Relaxed crystal structures

BaPtSn2 (Cmcm), relaxed in r2SCAN:
{"group": "Cmcm", "cell": {"a": 4.422, "b": 12.927, "c": 7.716}, "sites": [["Ba", "4c", 0, 0.055, 0.25], ["Pt", "4c", 0, 0.7837, 0.25], ["Sn", "8f", 0, 0.3354, 0.0511]]}

BaPtAs2 (Cmcm), relaxed in r2SCAN:
{"group": "Cmcm", "cell": {"a": 4.708, "b": 17.192, "c": 4.647}, "sites": [["Ba", "4c", 0, 0.1049, 0.25], ["Pt", "4c", 0, 0.3113, 0.25], ["As", "4c", 0, 0.4612, 0.25], ["As", "4c", 0, 0.7495, 0.25]]}

Ba4Pt3Si20 (Pm-3n), relaxed in r2SCAN:
{"group": "Pm-3n", "cell": {"a": 10.373}, "sites": [["Ba", "2a", 0, 0, 0], ["Ba", "6d", 0.25, 0.5, 0], ["Pt", "6c", 0.25, 0, 0.5], ["Si", "16i", 0.1841, 0.1841, 0.1841], ["Si", "24k", 0, 0.3115, 0.1192]]}

Ba3SrPt3Si20 (Pm-3n), relaxed in r2SCAN:
{"group": "Pm-3n", "cell": {"a": 10.343}, "sites": [["Sr", "2a", 0, 0, 0], ["Ba", "6d", 0.25, 0.5, 0], ["Pt", "6c", 0.25, 0, 0.5], ["Si", "16i", 0.1836, 0.1836, 0.1836], ["Si", "24k", 0, 0.3103, 0.1187]]}

Ba6Pt5Te16 (C2/m), relaxed in r2SCAN:
{"group": "C2/m", "cell": {"a": 6.944, "b": 20.455, "c": 13.429, "beta": 99.31}, "sites": [["Pt", "2a", 0, 0, 0], ["Pt", "4g", 0, 0.1996, 0], ["Pt", "4g", 0, 0.4, 0], ["Te", "4i", 0.3665, 0, 0.1037], ["Te", "8j", 0.3687, 0.2002, 0.1027], ["Te", "8j", 0.3675, 0.4001, 0.1043], ["Ba", "4i", 0.2061, 0, 0.3643], ["Ba", "8j", 0.2073, 0.3338, 0.3672], ["Te", "4i", 0.7106, 0, 0.372], ["Te", "8j", 0.7077, 0.3331, 0.37]]}

Ba6Pt5Te11 (C2/m), relaxed in r2SCAN:
{"group": "C2/m", "cell": {"a": 6.947, "b": 20.63, "c": 21.069, "beta": 90.39}, "sites": [["Pt", "4i", 0.1684, 0, 0.036], ["Pt", "8j", 0.1698, 0.1992, 0.0337], ["Pt", "8j", 0.1697, 0.4009, 0.035], ["Te", "4i", 0.5095, 0, 0.0902], ["Te", "8j", 0.5089, 0.2007, 0.0897], ["Te", "8j", 0.5079, 0.3992, 0.0913], ["Ba", "4i", 0.2399, 0, 0.2447], ["Ba", "8j", 0.2476, 0.3331, 0.2465], ["Te", "4i", 0.7433, 0, 0.2493], ["Te", "8j", 0.7478, 0.3338, 0.2522], ["Ba", "4i", 0.7476, 0, 0.4165], ["Ba", "8j", 0.749, 0.3335, 0.417], ["Te", "4i", 0.2476, 0, 0.4143], ["Te", "8j", 0.2488, 0.3334, 0.4144]]}

BaPtSb (P63/mmc), relaxed in r2SCAN:
{"group": "P6_3/mmc", "cell": {"a": 4.568, "c": 9.922}, "sites": [["Ba", "2a", 0, 0, 0], ["Pt", "2c", "1/3", "2/3", 0.25], ["Sb", "2d", "1/3", "2/3", 0.75]]}

BaPtSb (P63/mmc), relaxed in r2SCAN:
{"group": "P6_3/mmc", "cell": {"a": 4.573, "c": 19.76}, "sites": [["Ba", "2a", 0, 0, 0], ["Ba", "2b", 0, 0, 0.25], ["Pt", "4f", "1/3", "2/3", 0.1237], ["Sb", "4f", "1/3", "2/3", 0.6264]]}

BaPtSb (I41md), relaxed in r2SCAN:
{"group": "I4_1md", "cell": {"a": 4.691, "c": 15.901}, "sites": [["Ba", "4a", 0, 0, 0], ["Pt", "4a", 0, 0, 0.5862], ["Sb", "4a", 0, 0, 0.4187]]}
